Relaxed point defects in TaScTi2Ru4 (P4/mmm)

Each is one defect in a periodic cell, named by the atoms that it adds and removes. Nearby atoms may have rearranged, and its site needn't be the most stable one. Unless it was free, the lattice is the bulk crystal's, which may come from another functional.

One Ta vacancy (Ru32Sc8Ta7Ti16), relaxed in r2SCAN:
63
Lattice="0 8.8197 -6.2488 8.8197 0 -6.2488 0 -8.8197 -6.2488" pbc="T T T"
Ru 6.609 -4.406 -14.021
Ru 4.414 -2.211 -14.021
Ru 2.228 0 -14.04
Ru 6.616 0 -14.016
Ru 4.414 2.211 -14.021
Ru 6.609 4.406 -14.021
Ti 6.615 -2.204 -12.498
Ta 4.387 0 -12.498
Ti 6.615 2.204 -12.498
Ru 6.609 -4.406 -10.974
Ru 4.414 -2.211 -10.974
Ru 2.228 0 -10.955
Ru 6.616 0 -10.979
Ru 4.414 2.211 -10.974
Ru 6.609 4.406 -10.974
Ti 0 0 -9.507
Sc 6.622 -6.622 -9.383
Ti 4.41 -4.41 -9.373
Sc 2.198 -2.198 -9.383
Sc 6.622 -2.198 -9.363
Ti 4.41 0 -9.373
Sc 2.198 2.198 -9.383
Sc 6.622 2.198 -9.363
Ti 4.41 4.41 -9.373
Sc 6.622 6.622 -9.383
Ru 0 -6.591 -7.791
Ru 2.211 -4.406 -7.772
Ru 0 -2.204 -7.767
Ru 4.406 -2.211 -7.772
Ru 2.204 0 -7.767
Ru 6.591 0 -7.791
Ru 0 2.204 -7.767
Ru 4.406 2.211 -7.772
Ru 2.211 4.406 -7.772
Ru 0 6.591 -7.791
Ti 2.118 -6.702 -6.249
Ta 0 -4.433 -6.249
Ta 4.41 -4.41 -6.249
Ti 2.204 -2.204 -6.249
Ti 6.702 -2.118 -6.249
Ta 0 0 -6.249
Ta 4.433 0 -6.249
Ti 6.702 2.118 -6.249
Ti 2.204 2.204 -6.249
Ta 0 4.433 -6.249
Ta 4.41 4.41 -6.249
Ti 2.118 6.702 -6.249
Ru 0 -6.591 -4.706
Ru 2.211 -4.406 -4.725
Ru 0 -2.204 -4.731
Ru 4.406 -2.211 -4.725
Ru 2.204 0 -4.731
Ru 6.591 0 -4.706
Ru 0 2.204 -4.731
Ru 4.406 2.211 -4.725
Ru 2.211 4.406 -4.725
Ru 0 6.591 -4.706
Ti 0 -4.41 -3.124
Sc 2.198 -2.198 -3.115
Ti 4.41 0 -3.124
Sc 2.198 2.198 -3.115
Ti 0 4.41 -3.124
Ti 0 0 -2.991
